Relaxed structures from a DFT study of an adlayer of atomic O on Co/Si-terminated CoSi2(110)

They can include metastable forms and reference structures, such as a clean host or a free molecule. Learned potentials proposed many of the starting structures, and made any amorphous part.

A slab (Co30O18Si60), relaxed in rev-vdW-DF2 with the first 54 atoms held:
108
Lattice="11.3475 0 0 -3.7825 10.6985 0 0 0 22.5" pbc="T T F"
Co 0 0 6
Si 6.935 0.446 6
Si 9.456 1.337 6
Co 5.043 1.783 6
Si 0.63 2.229 6
Si 3.152 3.12 6
Co -1.261 3.566 6
Si 5.674 4.012 6
Si 8.195 4.904 6
Co 3.783 5.349 6
Si -0.63 5.795 6
Si 1.891 6.687 6
Co -2.522 7.132 6
Si 4.413 7.578 6
Si 6.935 8.47 6
Co 2.522 8.915 6
Si -1.891 9.361 6
Si 0.63 10.253 6
Si 1.261 0.446 7.891
Co 8.195 0.892 7.891
Si 3.783 1.337 7.891
Si 6.304 2.229 7.891
Co 1.891 2.675 7.891
Si 8.826 3.12 7.891
Si 0 4.012 7.891
Co 6.935 4.458 7.891
Si 2.522 4.904 7.891
Si 5.043 5.795 7.891
Co 0.63 6.241 7.891
Si 7.565 6.687 7.891
Si -1.261 7.578 7.891
Co 5.674 8.024 7.891
Si 1.261 8.47 7.891
Si 3.782 9.361 7.891
Co -0.63 9.807 7.891
Si 6.304 10.253 7.891
Co 0 0 9.783
Si 6.935 0.446 9.783
Si 9.456 1.337 9.783
Co 5.043 1.783 9.783
Si 0.63 2.229 9.783
Si 3.152 3.12 9.783
Co -1.261 3.566 9.783
Si 5.674 4.012 9.783
Si 8.195 4.904 9.783
Co 3.783 5.349 9.783
Si -0.63 5.795 9.783
Si 1.891 6.687 9.783
Co -2.522 7.132 9.783
Si 4.413 7.578 9.783
Si 6.935 8.47 9.783
Co 2.522 8.915 9.783
Si -1.891 9.361 9.783
Si 0.63 10.253 9.783
Si -1.132 7.572 11.43
Si 6.151 10.223 11.437
Si 6.468 2.317 11.516
Si 0.059 4.055 11.536
Si 5.258 5.803 11.536
Si 3.594 1.208 11.563
Si 8.916 3.174 11.614
Si 2.418 4.769 11.574
Si 3.752 9.52 11.578
Si 7.546 6.718 11.716
Co 5.506 8.05 11.675
Si 1.282 8.523 11.673
Si 1.002 0.547 11.765
Co 8.222 0.963 11.753
Co 0.705 6.282 11.787
Co 7.017 4.452 11.851
Co 1.891 2.593 11.964
Co -0.548 9.675 12.097
Co 5.385 0.928 12.804
Co 3.597 6.087 12.852
Co 2.981 8.17 13.108
O -2.452 10.109 13.08
Co 10.543 0.442 13.334
Co -0.751 3.009 13.255
O 7.859 7.266 13.365
Co -1.397 7.174 13.467
O 6.156 9.259 13.46
Si 3.291 3.083 13.743
Si 5.673 4.068 13.67
Si -0.273 5.132 13.793
Si 8.66 1.387 13.888
O 4.92 2.491 13.883
Si 8.194 4.397 13.897
O 4.081 4.592 14.083
Si 3.053 10.052 14.128
Si 0.244 9.514 14.291
Si 0.877 2.308 14.401
O -1.905 5.46 14.39
Si 6.909 8.168 14.388
O 8.778 2.924 14.541
Si 1.719 6.973 14.719
Si 4.179 7.282 14.717
O 1.547 10.537 14.673
O 6.775 4.532 14.825
Si -2.463 10.135 14.775
O 0.91 5.523 14.905
O 7.87 0.371 14.951
O 0.516 0.821 15.132
O 2.363 2.694 15.057
O 0.538 8.081 15.096
O 5.734 7.407 15.261
O -0.941 10.168 15.269
O 8.014 8.886 15.362
O 3.016 6.931 15.846

A slab (Co30O18Si60), relaxed in rev-vdW-DF2 with the first 54 atoms held:
108
Lattice="11.3475 0 0 -3.7825 10.6985 0 0 0 22.5" pbc="T T F"
Co 0 0 6
Si 6.935 0.446 6
Si 9.456 1.337 6
Co 5.043 1.783 6
Si 0.63 2.229 6
Si 3.152 3.12 6
Co -1.261 3.566 6
Si 5.674 4.012 6
Si 8.195 4.904 6
Co 3.783 5.349 6
Si -0.63 5.795 6
Si 1.891 6.687 6
Co -2.522 7.132 6
Si 4.413 7.578 6
Si 6.935 8.47 6
Co 2.522 8.915 6
Si -1.891 9.361 6
Si 0.63 10.253 6
Si 1.261 0.446 7.891
Co 8.195 0.892 7.891
Si 3.783 1.337 7.891
Si 6.304 2.229 7.891
Co 1.891 2.675 7.891
Si 8.826 3.12 7.891
Si 0 4.012 7.891
Co 6.935 4.458 7.891
Si 2.522 4.904 7.891
Si 5.043 5.795 7.891
Co 0.63 6.241 7.891
Si 7.565 6.687 7.891
Si -1.261 7.578 7.891
Co 5.674 8.024 7.891
Si 1.261 8.47 7.891
Si 3.782 9.361 7.891
Co -0.63 9.807 7.891
Si 6.304 10.253 7.891
Co 0 0 9.783
Si 6.935 0.446 9.783
Si 9.456 1.337 9.783
Co 5.043 1.783 9.783
Si 0.63 2.229 9.783
Si 3.152 3.12 9.783
Co -1.261 3.566 9.783
Si 5.674 4.012 9.783
Si 8.195 4.904 9.783
Co 3.783 5.349 9.783
Si -0.63 5.795 9.783
Si 1.891 6.687 9.783
Co -2.522 7.132 9.783
Si 4.413 7.578 9.783
Si 6.935 8.47 9.783
Co 2.522 8.915 9.783
Si -1.891 9.361 9.783
Si 0.63 10.253 9.783
Si 0.047 4.014 11.543
Si 5.108 5.816 11.494
Si 7.513 6.605 11.493
Si 1.247 8.438 11.547
Si 3.861 9.447 11.506
Si 8.883 3.192 11.631
Si 2.469 4.821 11.581
Si 6.225 10.31 11.569
Si 3.699 1.321 11.676
Si 6.266 2.231 11.712
Co 0.655 6.217 11.717
Si -1.253 7.483 11.709
Co 5.602 8.033 11.729
Si 1.128 0.482 11.759
Co 8.151 0.97 11.849
Co 6.939 4.439 11.769
Co -0.596 9.708 11.774
Co 1.794 2.6 12.137
O -2.321 10.022 13.023
Co 3.608 5.984 13.227
Co 3.067 8.304 13.176
Co -0.896 3.244 13.315
Co 8.499 7.236 13.305
O 6.851 8.138 13.325
Co 10.476 0.857 13.374
Co 4.952 1.687 13.446
Si 5.513 4.804 13.629
Si -0.419 5.419 13.636
Si 3.201 10.467 13.703
Si 3.039 3.892 13.79
Si 8.022 4.641 13.782
Si 0.514 9.334 13.795
Si 8.514 1.713 13.944
O 4.669 3.394 14.127
O 1.529 10.662 14.076
O 9.299 5.738 14.151
Si 1.332 2.179 14.433
O 1.488 8.166 14.47
O 8.533 3.246 14.583
O 6.029 10.338 14.639
O 6.718 5.15 14.73
Si 1.932 6.566 14.726
Si -2.087 9.973 14.698
O -0.259 2.227 14.783
Si 6.612 8.873 14.785
O 7.507 0.823 14.905
O -0.654 9.276 14.945
O 0.5 5.804 14.985
Si 4.252 7.258 14.953
O 2.208 3.408 15.144
O 1.837 0.801 15.196
O 8.156 8.979 15.387
O 5.587 7.892 15.649
O 3.028 6.825 16.004

A slab (Co30O18Si60), relaxed in rev-vdW-DF2 with the first 54 atoms held:
108
Lattice="11.3475 0 0 -3.7825 10.6985 0 0 0 22.5" pbc="T T F"
Co 0 0 6
Si 6.935 0.446 6
Si 9.456 1.337 6
Co 5.043 1.783 6
Si 0.63 2.229 6
Si 3.152 3.12 6
Co -1.261 3.566 6
Si 5.674 4.012 6
Si 8.195 4.904 6
Co 3.783 5.349 6
Si -0.63 5.795 6
Si 1.891 6.687 6
Co -2.522 7.132 6
Si 4.413 7.578 6
Si 6.935 8.47 6
Co 2.522 8.915 6
Si -1.891 9.361 6
Si 0.63 10.253 6
Si 1.261 0.446 7.891
Co 8.195 0.892 7.891
Si 3.783 1.337 7.891
Si 6.304 2.229 7.891
Co 1.891 2.675 7.891
Si 8.826 3.12 7.891
Si 0 4.012 7.891
Co 6.935 4.458 7.891
Si 2.522 4.904 7.891
Si 5.043 5.795 7.891
Co 0.63 6.241 7.891
Si 7.565 6.687 7.891
Si -1.261 7.578 7.891
Co 5.674 8.024 7.891
Si 1.261 8.47 7.891
Si 3.782 9.361 7.891
Co -0.63 9.807 7.891
Si 6.304 10.253 7.891
Co 0 0 9.783
Si 6.935 0.446 9.783
Si 9.456 1.337 9.783
Co 5.043 1.783 9.783
Si 0.63 2.229 9.783
Si 3.152 3.12 9.783
Co -1.261 3.566 9.783
Si 5.674 4.012 9.783
Si 8.195 4.904 9.783
Co 3.783 5.349 9.783
Si -0.63 5.795 9.783
Si 1.891 6.687 9.783
Co -2.522 7.132 9.783
Si 4.413 7.578 9.783
Si 6.935 8.47 9.783
Co 2.522 8.915 9.783
Si -1.891 9.361 9.783
Si 0.63 10.253 9.783
Si 0.048 4.01 11.54
Si 5.066 5.827 11.514
Si 7.487 6.62 11.489
Si 6.157 10.285 11.511
Si 8.849 3.19 11.597
Si 2.468 4.813 11.557
Si -1.179 7.548 11.648
Si 1.279 8.394 11.557
Si 3.79 9.424 11.587
Co -0.521 9.744 11.645
Si 1.317 0.387 11.739
Si 6.266 2.226 11.703
Co 0.673 6.2 11.73
Co 5.609 8.022 11.74
Co 8.142 0.956 11.817
Si 3.735 1.315 11.817
Co 6.912 4.46 11.755
Co 1.801 2.609 12.093
Co 8.545 7.478 13.17
Co 2.939 8.236 13.243
O -3.065 10.331 13.22
Co -0.916 3.174 13.281
Co 3.527 5.969 13.25
Co 10.192 0.713 13.441
Co 5.127 1.607 13.535
O 6.709 8.046 13.495
Si 5.441 4.783 13.625
Si -0.524 5.381 13.573
Si 7.945 4.743 13.739
Si 3.002 3.854 13.753
Si 0.333 9.396 13.774
Si 8.368 1.85 13.873
O 9.203 5.869 14.002
Si 3.466 10.284 13.976
O 4.634 3.336 14.076
O 1.548 10.543 14.093
Si 1.29 2.186 14.402
O 8.579 3.375 14.508
O 1.2 8.137 14.469
O 5.276 10.058 14.518
O -0.317 2.06 14.711
O 6.644 5.158 14.722
Si 1.715 6.569 14.704
O -1.04 9.211 14.741
Si -2.411 10.09 14.755
O 7.287 1.065 14.853
Si 6.288 8.811 14.865
O 0.339 5.72 14.967
O 2.126 3.446 15.106
Si 4.057 7.117 15.059
O 1.865 0.86 15.225
O 7.695 9.355 15.556
O 5.37 7.776 15.79
O 2.765 6.754 16.037

A slab (Co30O21Si60), relaxed in rev-vdW-DF2 with the first 54 atoms held:
111
Lattice="11.3475 0 0 -3.7825 10.6985 0 0 0 22.5" pbc="T T F"
Co 0 0 6
Si 6.935 0.446 6
Si 9.456 1.337 6
Co 5.043 1.783 6
Si 0.63 2.229 6
Si 3.152 3.12 6
Co -1.261 3.566 6
Si 5.674 4.012 6
Si 8.195 4.904 6
Co 3.783 5.349 6
Si -0.63 5.795 6
Si 1.891 6.687 6
Co -2.522 7.132 6
Si 4.413 7.578 6
Si 6.935 8.47 6
Co 2.522 8.915 6
Si -1.891 9.361 6
Si 0.63 10.253 6
Si 1.261 0.446 7.891
Co 8.195 0.892 7.891
Si 3.783 1.337 7.891
Si 6.304 2.229 7.891
Co 1.891 2.675 7.891
Si 8.826 3.12 7.891
Si 0 4.012 7.891
Co 6.935 4.458 7.891
Si 2.522 4.904 7.891
Si 5.043 5.795 7.891
Co 0.63 6.241 7.891
Si 7.565 6.687 7.891
Si -1.261 7.578 7.891
Co 5.674 8.024 7.891
Si 1.261 8.47 7.891
Si 3.782 9.361 7.891
Co -0.63 9.807 7.891
Si 6.304 10.253 7.891
Co 0 0 9.783
Si 6.935 0.446 9.783
Si 9.456 1.337 9.783
Co 5.043 1.783 9.783
Si 0.63 2.229 9.783
Si 3.152 3.12 9.783
Co -1.261 3.566 9.783
Si 5.674 4.012 9.783
Si 8.195 4.904 9.783
Co 3.783 5.349 9.783
Si -0.63 5.795 9.783
Si 1.891 6.687 9.783
Co -2.522 7.132 9.783
Si 4.413 7.578 9.783
Si 6.935 8.47 9.783
Co 2.522 8.915 9.783
Si -1.891 9.361 9.783
Si 0.63 10.253 9.783
Si 0.239 4.219 11.344
Si 5.111 5.809 11.509
Si 7.52 6.62 11.523
Si 1.141 8.488 11.456
Si 8.715 3.097 11.556
Si -1.189 7.583 11.558
Si 3.797 9.368 11.56
Co -0.564 9.862 11.643
Si 6.195 10.296 11.562
Si 1.247 0.441 11.746
Si 3.615 1.38 11.664
Si 2.564 4.878 11.693
Co 0.692 6.315 11.654
Co 5.652 8.034 11.74
Si 6.303 2.205 11.756
Co 1.679 2.633 11.802
Co 6.932 4.433 11.756
Co 8.132 0.864 11.945
Co -0.778 3.11 12.795
Co 2.649 7.975 12.939
O -1.826 8.085 12.995
O 3.895 2.192 13.209
Co 3.785 5.936 13.315
O -2.98 10.457 13.268
Co 10.335 0.841 13.425
Si -0.357 5.312 13.454
O 6.641 8.249 13.494
Co 8.11 7.08 13.625
Si 8.17 4.577 13.692
Si 0.317 9.482 13.743
Si 5.711 5.03 13.767
Si 3.266 10.371 13.812
Si 3.554 3.789 13.916
Co 5.547 1.794 13.978
Si 8.474 1.778 14.049
O -1.928 5.682 13.984
O 1.594 10.585 13.98
Si 1.289 2.346 14.317
O 1.025 8.099 14.358
O -0.339 2.53 14.521
O 3.614 8.935 14.529
O 5.19 3.605 14.589
O 7.067 5.62 14.586
O 8.329 3.282 14.696
Si 1.796 6.633 14.675
O 0.564 5.564 14.825
Si -2.324 10.227 14.811
O 7.244 1.006 14.893
O -0.784 9.757 14.916
O 5.826 10.44 14.865
O 2.367 3.429 14.985
Si 6.461 8.975 14.98
Si 4.145 7.397 15.062
O 1.521 1.057 15.336
O 8.027 9.14 15.533
O 5.526 7.888 15.833
O 2.816 6.898 15.977

A slab (Co30O21Si60), relaxed in rev-vdW-DF2 with the first 54 atoms held:
111
Lattice="11.3475 0 0 -3.7825 10.6985 0 0 0 22.5" pbc="T T F"
Co 0 0 6
Si 6.935 0.446 6
Si 9.456 1.337 6
Co 5.043 1.783 6
Si 0.63 2.229 6
Si 3.152 3.12 6
Co -1.261 3.566 6
Si 5.674 4.012 6
Si 8.195 4.904 6
Co 3.783 5.349 6
Si -0.63 5.795 6
Si 1.891 6.687 6
Co -2.522 7.132 6
Si 4.413 7.578 6
Si 6.935 8.47 6
Co 2.522 8.915 6
Si -1.891 9.361 6
Si 0.63 10.253 6
Si 1.261 0.446 7.891
Co 8.195 0.892 7.891
Si 3.783 1.337 7.891
Si 6.304 2.229 7.891
Co 1.891 2.675 7.891
Si 8.826 3.12 7.891
Si 0 4.012 7.891
Co 6.935 4.458 7.891
Si 2.522 4.904 7.891
Si 5.043 5.795 7.891
Co 0.63 6.241 7.891
Si 7.565 6.687 7.891
Si -1.261 7.578 7.891
Co 5.674 8.024 7.891
Si 1.261 8.47 7.891
Si 3.782 9.361 7.891
Co -0.63 9.807 7.891
Si 6.304 10.253 7.891
Co 0 0 9.783
Si 6.935 0.446 9.783
Si 9.456 1.337 9.783
Co 5.043 1.783 9.783
Si 0.63 2.229 9.783
Si 3.152 3.12 9.783
Co -1.261 3.566 9.783
Si 5.674 4.012 9.783
Si 8.195 4.904 9.783
Co 3.783 5.349 9.783
Si -0.63 5.795 9.783
Si 1.891 6.687 9.783
Co -2.522 7.132 9.783
Si 4.413 7.578 9.783
Si 6.935 8.47 9.783
Co 2.522 8.915 9.783
Si -1.891 9.361 9.783
Si 0.63 10.253 9.783
Si 6.402 2.221 11.432
Si 0.071 4.063 11.544
Si 7.476 6.555 11.539
Si 1.144 8.458 11.489
Si 3.842 9.497 11.541
Si 1.391 0.463 11.597
Co 1.807 2.713 11.639
Si 5.055 5.764 11.623
Si -1.201 7.65 11.611
Si 6.204 10.286 11.55
Si 8.924 3.117 11.652
Si 2.515 5.011 11.694
Co 0.61 6.272 11.668
Co 5.607 8.023 11.692
Co -0.407 9.99 11.743
Co 6.944 4.332 11.894
Co 8.164 0.926 11.988
Si 4 1.446 11.972
Co 2.814 8.052 12.834
O -1.867 8.081 13.048
O 3.121 2.439 13.099
Co 10.765 0.893 13.171
O -2.667 10.557 13.203
Co -0.83 3.146 13.317
O 6.68 8.324 13.448
Co 5.981 2.107 13.485
Co 3.699 5.889 13.461
Si -0.339 5.407 13.622
Co 8.084 7.059 13.614
Si 8.192 4.483 13.81
Si 0.654 9.815 13.806
Si 5.575 4.791 13.899
Si 7.358 0.104 14.046
O -1.982 5.713 14.025
Si 3.225 3.775 14.186
O 1.315 8.339 14.228
O 5.663 0.216 14.259
O 3.878 9.171 14.337
O 8.89 3.274 14.684
O 4.885 3.388 14.652
O 6.976 5.308 14.716
Si 1.912 6.82 14.734
Si -2.131 10.274 14.781
O 6.296 10.65 14.79
Si 6.662 9.052 14.924
O -0.558 9.939 14.905
Si 9.46 1.667 15.043
O 0.526 5.957 14.95
Si 4.243 7.625 15.022
Si 0.632 2.378 15.087
O 1.944 3.45 15.194
O 7.942 1.025 15.321
O -3.105 9.094 15.416
O 1.452 1 15.499
O 5.635 8.119 15.821
O 2.916 7.266 16.007
O -0.706 2.196 16.122

A slab (Co30O21Si60), relaxed in rev-vdW-DF2 with the first 54 atoms held:
111
Lattice="11.3475 0 0 -3.7825 10.6985 0 0 0 22.5" pbc="T T F"
Co 0 0 6
Si 6.935 0.446 6
Si 9.456 1.337 6
Co 5.043 1.783 6
Si 0.63 2.229 6
Si 3.152 3.12 6
Co -1.261 3.566 6
Si 5.674 4.012 6
Si 8.195 4.904 6
Co 3.783 5.349 6
Si -0.63 5.795 6
Si 1.891 6.687 6
Co -2.522 7.132 6
Si 4.413 7.578 6
Si 6.935 8.47 6
Co 2.522 8.915 6
Si -1.891 9.361 6
Si 0.63 10.253 6
Si 1.261 0.446 7.891
Co 8.195 0.892 7.891
Si 3.783 1.337 7.891
Si 6.304 2.229 7.891
Co 1.891 2.675 7.891
Si 8.826 3.12 7.891
Si 0 4.012 7.891
Co 6.935 4.458 7.891
Si 2.522 4.904 7.891
Si 5.043 5.795 7.891
Co 0.63 6.241 7.891
Si 7.565 6.687 7.891
Si -1.261 7.578 7.891
Co 5.674 8.024 7.891
Si 1.261 8.47 7.891
Si 3.782 9.361 7.891
Co -0.63 9.807 7.891
Si 6.304 10.253 7.891
Co 0 0 9.783
Si 6.935 0.446 9.783
Si 9.456 1.337 9.783
Co 5.043 1.783 9.783
Si 0.63 2.229 9.783
Si 3.152 3.12 9.783
Co -1.261 3.566 9.783
Si 5.674 4.012 9.783
Si 8.195 4.904 9.783
Co 3.783 5.349 9.783
Si -0.63 5.795 9.783
Si 1.891 6.687 9.783
Co -2.522 7.132 9.783
Si 4.413 7.578 9.783
Si 6.935 8.47 9.783
Co 2.522 8.915 9.783
Si -1.891 9.361 9.783
Si 0.63 10.253 9.783
Si 1.122 8.455 11.413
Si 0.032 4.118 11.543
Si 5.162 5.795 11.464
Si 7.514 6.619 11.531
Si 3.549 1.306 11.604
Si 3.747 9.405 11.585
Si 6.202 10.311 11.612
Si 6.3 2.244 11.719
Si 8.949 3.181 11.679
Si 2.593 4.71 11.659
Co 0.951 6.213 11.679
Co 5.543 8.033 11.7
Co -0.662 9.744 11.66
Co 6.987 4.433 11.822
Si 0.962 0.54 11.856
Co 8.134 0.915 11.947
Si -1.587 7.65 11.861
Co 1.6 2.633 12.148
O -0.537 6.683 12.81
O -2.238 10.02 12.955
Co 3.795 6.201 13.127
Co 2.472 8.115 13.113
O 3.785 1.886 13.219
O 6.686 8.464 13.265
Co -0.813 3.39 13.38
Co 10.332 0.987 13.466
Co 8.15 7.321 13.487
Si 0.643 9.367 13.545
Si 5.538 4.975 13.691
Si 3.276 10.56 13.797
Co 5.463 1.863 13.893
Si 3.1 3.483 13.94
Si 7.985 4.805 13.899
Si 8.457 1.951 13.966
Si -0.631 5.496 14.008
O 1.598 10.682 14.025
O 4.788 3.634 14.362
O 2.739 5.092 14.394
O 9.135 5.926 14.44
Si 1.24 1.896 14.56
Si -1.996 9.724 14.594
O 8.506 3.428 14.689
O 3.66 9.232 14.66
O 6.693 5.393 14.796
Si 1.956 6.524 14.772
Si 6.601 8.978 14.85
O -0.483 9.146 14.751
O 7.259 1.208 14.863
O -0.302 2.305 14.855
O 6.255 10.511 14.949
Si 4.146 7.659 14.977
O 0.418 6.106 15.146
O 8.237 8.654 15.183
O 1.585 0.454 15.283
O 2.384 2.823 15.274
O 5.622 7.933 15.656
O 2.946 7.096 15.999

A slab (Co30O21Si60), relaxed in rev-vdW-DF2 with the first 54 atoms held:
111
Lattice="11.3475 0 0 -3.7825 10.6985 0 0 0 22.5" pbc="T T F"
Co 0 0 6
Si 6.935 0.446 6
Si 9.456 1.337 6
Co 5.043 1.783 6
Si 0.63 2.229 6
Si 3.152 3.12 6
Co -1.261 3.566 6
Si 5.674 4.012 6
Si 8.195 4.904 6
Co 3.783 5.349 6
Si -0.63 5.795 6
Si 1.891 6.687 6
Co -2.522 7.132 6
Si 4.413 7.578 6
Si 6.935 8.47 6
Co 2.522 8.915 6
Si -1.891 9.361 6
Si 0.63 10.253 6
Si 1.261 0.446 7.891
Co 8.195 0.892 7.891
Si 3.783 1.337 7.891
Si 6.304 2.229 7.891
Co 1.891 2.675 7.891
Si 8.826 3.12 7.891
Si 0 4.012 7.891
Co 6.935 4.458 7.891
Si 2.522 4.904 7.891
Si 5.043 5.795 7.891
Co 0.63 6.241 7.891
Si 7.565 6.687 7.891
Si -1.261 7.578 7.891
Co 5.674 8.024 7.891
Si 1.261 8.47 7.891
Si 3.782 9.361 7.891
Co -0.63 9.807 7.891
Si 6.304 10.253 7.891
Co 0 0 9.783
Si 6.935 0.446 9.783
Si 9.456 1.337 9.783
Co 5.043 1.783 9.783
Si 0.63 2.229 9.783
Si 3.152 3.12 9.783
Co -1.261 3.566 9.783
Si 5.674 4.012 9.783
Si 8.195 4.904 9.783
Co 3.783 5.349 9.783
Si -0.63 5.795 9.783
Si 1.891 6.687 9.783
Co -2.522 7.132 9.783
Si 4.413 7.578 9.783
Si 6.935 8.47 9.783
Co 2.522 8.915 9.783
Si -1.891 9.361 9.783
Si 0.63 10.253 9.783
Si 6.378 2.227 11.444
Si 5.185 5.706 11.493
Si 1.044 8.485 11.503
Si 3.711 1.352 11.618
Co 10.701 1.743 11.611
Si 8.857 3.103 11.613
Si 0.061 4.067 11.598
Si 7.523 6.67 11.581
Si -1.256 7.537 11.629
Si 3.855 9.454 11.564
Co 1.817 2.775 11.749
Si 2.576 4.946 11.735
Co 0.594 6.251 11.657
Co -0.613 9.898 11.709
Si 6.296 10.223 11.712
Co 7.101 4.422 11.801
Co 2.909 7.365 11.853
Si 1.329 0.552 11.994
Co 8.212 0.899 12.048
Co 5.492 7.874 12.021
O 3.558 2.342 13.008
O -1.797 8.259 13.025
O 6.74 9.37 13.123
Co 4.073 5.813 13.322
Co 6.906 2.614 13.466
O 1.163 0.418 13.647
Co 8.284 7.011 13.6
Co -0.144 3.128 13.689
Si -0.067 5.362 13.665
Si 6.95 0.113 13.826
Si 8.516 4.48 13.821
Si 5.99 4.914 13.807
Si 0.374 9.77 13.821
O 5.34 0.228 13.88
Si 3.866 3.674 13.992
Si 1.97 7.107 14.01
Si 9.001 1.511 14.144
O -1.651 5.653 14.161
Si 4.509 8.013 14.268
O 1.108 8.426 14.413
O 5.487 3.433 14.546
O 3.708 9.439 14.491
O 9.233 3.135 14.581
O 7.347 5.441 14.678
O 1.058 5.918 14.708
Si 6.691 9.623 14.789
O 7.466 1.305 14.909
O 9.941 0.462 15.013
O 3.377 6.985 14.976
O -0.609 10.103 15.098
Si -2.113 10.635 15.119
Si 1.472 2.749 15.332
O 2.941 3.433 15.324
O 5.809 8.331 15.265
O -3.218 9.502 15.546
O 0.129 3.548 15.57
O 1.582 1.283 16.039

A slab (Co30O21Si60, net moment 0.3 μB), relaxed in rev-vdW-DF2 with the first 54 atoms held:
111
Lattice="11.3475 0 0 -3.7825 10.6985 0 0 0 22.5" pbc="T T F"
Co 0 0 6
Si 6.935 0.446 6
Si 9.456 1.337 6
Co 5.043 1.783 6
Si 0.63 2.229 6
Si 3.152 3.12 6
Co -1.261 3.566 6
Si 5.674 4.012 6
Si 8.195 4.904 6
Co 3.783 5.349 6
Si -0.63 5.795 6
Si 1.891 6.687 6
Co -2.522 7.132 6
Si 4.413 7.578 6
Si 6.935 8.47 6
Co 2.522 8.915 6
Si -1.891 9.361 6
Si 0.63 10.253 6
Si 1.261 0.446 7.891
Co 8.195 0.892 7.891
Si 3.783 1.337 7.891
Si 6.304 2.229 7.891
Co 1.891 2.675 7.891
Si 8.826 3.12 7.891
Si 0 4.012 7.891
Co 6.935 4.458 7.891
Si 2.522 4.904 7.891
Si 5.043 5.795 7.891
Co 0.63 6.241 7.891
Si 7.565 6.687 7.891
Si -1.261 7.578 7.891
Co 5.674 8.024 7.891
Si 1.261 8.47 7.891
Si 3.782 9.361 7.891
Co -0.63 9.807 7.891
Si 6.304 10.253 7.891
Co 0 0 9.783
Si 6.935 0.446 9.783
Si 9.456 1.337 9.783
Co 5.043 1.783 9.783
Si 0.63 2.229 9.783
Si 3.152 3.12 9.783
Co -1.261 3.566 9.783
Si 5.674 4.012 9.783
Si 8.195 4.904 9.783
Co 3.783 5.349 9.783
Si -0.63 5.795 9.783
Si 1.891 6.687 9.783
Co -2.522 7.132 9.783
Si 4.413 7.578 9.783
Si 6.935 8.47 9.783
Co 2.522 8.915 9.783
Si -1.891 9.361 9.783
Si 0.63 10.253 9.783
Si 6.4 2.22 11.433
Si 7.476 6.559 11.544
Si 1.2 8.457 11.528
Si 3.816 9.471 11.542
Si 6.174 10.266 11.523
Si 1.423 0.448 11.598
Co 1.82 2.708 11.619
Si 0.069 4.057 11.561
Si 5.051 5.768 11.62
Si -1.178 7.654 11.606
Si 8.922 3.109 11.662
Si 2.504 4.973 11.659
Co 0.632 6.278 11.699
Co 5.6 8.017 11.701
Co -0.386 9.979 11.739
Co 6.935 4.336 11.89
Co 8.149 0.907 11.972
Si 3.994 1.452 11.996
O -1.864 8.141 13.018
Co 2.871 8.053 12.966
Co 10.65 0.952 13.122
O 3.082 2.436 13.123
O -2.739 10.628 13.202
Co -0.855 3.197 13.345
Co 3.647 5.901 13.432
O 6.653 8.402 13.446
Co 5.921 2.133 13.479
Si -0.371 5.442 13.64
Co 8.066 7.143 13.601
Si 8.164 4.531 13.815
Si 0.63 9.834 13.827
Si 5.546 4.784 13.876
O -2.021 5.775 14.016
Si 7.331 0.149 14.051
Si 3.185 3.786 14.192
O 5.632 0.247 14.256
O 1.269 8.38 14.335
O 3.833 9.225 14.412
O 8.86 3.327 14.693
O 4.832 3.426 14.681
O 6.924 5.336 14.704
Si 1.857 6.851 14.777
Si -2.186 10.333 14.768
Si 6.623 9.101 14.943
O -0.608 10.018 14.883
O 6.238 10.685 14.899
O 0.481 5.98 14.986
Si 9.424 1.706 15.064
Si 0.581 2.439 15.108
Si 4.202 7.662 15.053
O 1.912 3.491 15.212
O 7.881 1.104 15.311
O -3.13 9.125 15.4
O 1.385 1.048 15.5
O 5.62 8.106 15.814
O 2.903 7.242 16.041
O -0.752 2.26 16.146
